Relaxed surfaces of PbBaCl2F2 (P4/nmm)

Miller indices refer to the conventional cell with roughly a = 4.2 Å, c = 14.3 Å. A slab's termination, or an adsorbate's site, needn't be the most stable one. Unless it was free, the lattice is the bulk crystal's, which may come from another functional.

A (001) slab (2 Ba, 4 Cl, 4 F and 2 Pb atoms), relaxed in r2SCAN+rVV10:
12
Lattice="4.2438 0 0 0 4.2438 0 0 0 28.0199" pbc="T T F"
Cl 1.145 0.974 7.838
Pb 2.999 3.364 8.869
F 3.164 1.008 10.322
F 1.112 3.199 10.322
Ba 1.038 1.081 11.846
Cl 3.169 3.194 12.958
Cl 1.05 1.069 15.098
Ba 3.181 3.182 16.21
F 3.107 1.064 17.734
F 1.055 3.256 17.734
Pb 1.22 0.899 19.188
Cl 3.074 3.289 20.218

A (001) slab (2 Ba, 4 Cl, 4 F and 2 Pb atoms), relaxed in r2SCAN+rVV10:
12
Lattice="4.2438 0 0 0 4.2438 0 0 0 27.9472" pbc="T T F"
Cl 1.061 1.061 7.86
Ba 3.183 3.183 9.004
F 3.183 1.061 10.531
F 1.061 3.183 10.531
Pb 1.061 1.061 11.945
Cl 3.183 3.183 12.936
Cl 1.061 1.061 15.011
Pb 3.183 3.183 16.002
F 3.183 1.061 17.416
F 1.061 3.183 17.416
Ba 1.061 1.061 18.943
Cl 3.183 3.183 20.087
